Relaxed structures: P-6m2 WN(10-10) on Fd-3m Co3O4(100)

4 cells of WN(10-10) on 1 of Co3O4(100), with [1-210] along [011]; the film is strained by −0.3% and −1.8% in the plane and +1.2% along its normal. The learned potential PET-MAD placed the film on the substrate, for up to three pairs of terminations. DFT then relaxed up to 6 Å on each side of the interface, with the rest of the substrate held and the rest of the film rigid, and the same atoms of each slab alone.

The interface (33 Co, 20 N, 44 O and 20 W atoms), relaxed in r2SCAN+rVV10:
117
Lattice="5.6737 0 0 0 5.6737 0 0 0 48" pbc="T T F"
O 4.109 0 6.588
Co 2.837 1.418 6.691
O 1.564 2.837 6.794
Co 0 0 7.694
O 2.837 1.564 8.594
O 2.837 4.109 8.594
Co 1.418 2.837 8.697
Co 4.255 2.837 8.697
O 0 1.564 8.8
O 0 4.109 8.8
Co 2.837 0 9.7
O 1.272 2.837 10.6
O 4.401 2.837 10.6
Co 0 1.418 10.703
Co 0 4.255 10.703
O 1.272 0 10.806
O 4.401 0 10.806
Co 2.837 2.837 11.706
O 0 1.272 12.606
O 0 4.401 12.606
Co 1.418 0 12.709
Co 4.255 0 12.709
O 2.837 1.272 12.812
O 2.837 4.401 12.812
Co 0 2.837 13.712
O 1.564 0 14.611
O 4.109 0 14.611
Co 2.837 1.418 14.715
Co 2.837 4.255 14.715
O 1.564 2.837 14.818
O 4.109 2.837 14.818
Co 0 0 15.718
O 2.837 1.564 16.617
O 2.837 4.109 16.617
Co 1.418 2.837 16.721
Co 4.255 2.837 16.721
O 0 1.564 16.824
O 0 4.109 16.824
Co 2.837 0 17.724
O 1.272 2.837 18.623
O 4.401 2.837 18.623
Co 0 1.418 18.727
Co 0 4.255 18.727
O 1.272 0 18.83
O 4.401 0 18.83
Co 2.837 2.837 19.73
O 0 1.272 20.629
O 0 4.401 20.629
Co 1.418 0 20.733
Co 4.255 0 20.733
O 2.837 1.272 20.836
O 2.837 4.401 20.836
Co 0 2.837 21.736
O 1.564 0 22.635
O 4.109 0 22.635
Co 2.837 1.418 22.739
Co 2.837 4.255 22.739
O 1.564 2.837 22.842
O 4.109 2.837 22.842
Co 5.671 0 23.734
O 2.837 1.556 24.642
O 2.836 4.106 24.642
Co 1.426 2.83 24.739
Co 4.257 2.828 24.732
O 0.014 1.579 24.803
O 0.009 4.104 24.849
Co 2.858 5.66 25.795
O 4.403 2.818 26.641
Co 0.003 1.365 26.744
O 1.276 2.833 26.65
Co 5.654 4.252 26.721
O 4.444 0.003 26.777
O 1.285 0 26.939
Co 2.85 2.503 27.637
O 0.01 4.281 28.564
Co 1.253 0.048 28.848
O 2.51 1.401 29.095
W 5.413 4.297 30.331
N 4.071 2.943 30.694
N 1.21 0.042 30.773
N 4.106 0.05 30.788
N 1.203 3.002 30.862
W 2.675 1.544 31.047
W 5.485 1.519 31.605
W 2.672 4.342 31.58
N 2.692 0.049 33.167
N 5.532 0.128 33.193
N 5.508 2.88 33.203
N 2.696 2.952 33.182
W 1.279 1.505 33.954
W 4.103 1.496 33.975
W 1.268 4.338 33.973
W 4.118 4.34 33.978
N 1.269 0.083 35.607
N 4.106 0.083 35.607
N 1.269 2.92 35.607
N 4.106 2.92 35.607
W 2.688 1.503 36.441
W 5.525 1.503 36.441
W 2.688 4.34 36.441
W 5.525 4.34 36.441
N 2.689 0.087 38.087
N 5.526 0.087 38.087
N 2.689 2.924 38.087
N 5.526 2.924 38.087
W 1.27 1.51 38.94
W 4.106 1.51 38.94
W 1.27 4.347 38.94
W 4.106 4.347 38.94
N 1.27 0.088 40.601
N 4.106 0.088 40.601
N 1.27 2.925 40.601
N 4.106 2.925 40.601
W 2.687 1.504 41.332
W 5.524 1.504 41.332
W 2.687 4.341 41.332
W 5.524 4.341 41.332

The strained slab of P-6m2 WN(10-10) alone (20 N and 20 W atoms), relaxed in r2SCAN+rVV10:
40
Lattice="5.6737 0 0 0 5.6737 0 0 0 24" pbc="T T F"
N 1.559 0.021 6.707
N 4.396 0.021 6.707
N 1.559 2.858 6.707
N 4.396 2.858 6.707
W 0.14 1.439 7.426
W 2.977 1.439 7.426
W 0.14 4.276 7.426
W 2.977 4.276 7.426
N 0.139 0.021 9.093
N 2.976 0.021 9.093
N 0.139 2.858 9.093
N 2.976 2.858 9.093
W 1.558 1.439 9.881
W 4.395 1.439 9.881
W 1.558 4.276 9.881
W 4.395 4.276 9.881
N 1.557 0.02 11.541
N 4.394 0.02 11.541
N 1.557 2.857 11.541
N 4.394 2.857 11.541
W 0.14 1.44 12.376
W 2.977 1.44 12.376
W 0.14 4.277 12.376
W 2.977 4.277 12.376
N 0.14 0.025 14.022
N 2.977 0.025 14.022
N 0.14 2.862 14.022
N 2.977 2.862 14.022
W 1.558 1.447 14.875
W 4.395 1.447 14.875
W 1.558 4.284 14.875
W 4.395 4.284 14.875
N 1.558 0.025 16.536
N 4.395 0.025 16.536
N 1.558 2.862 16.536
N 4.395 2.862 16.536
W 0.139 1.441 17.266
W 2.975 1.441 17.266
W 0.139 4.278 17.266
W 2.975 4.278 17.266
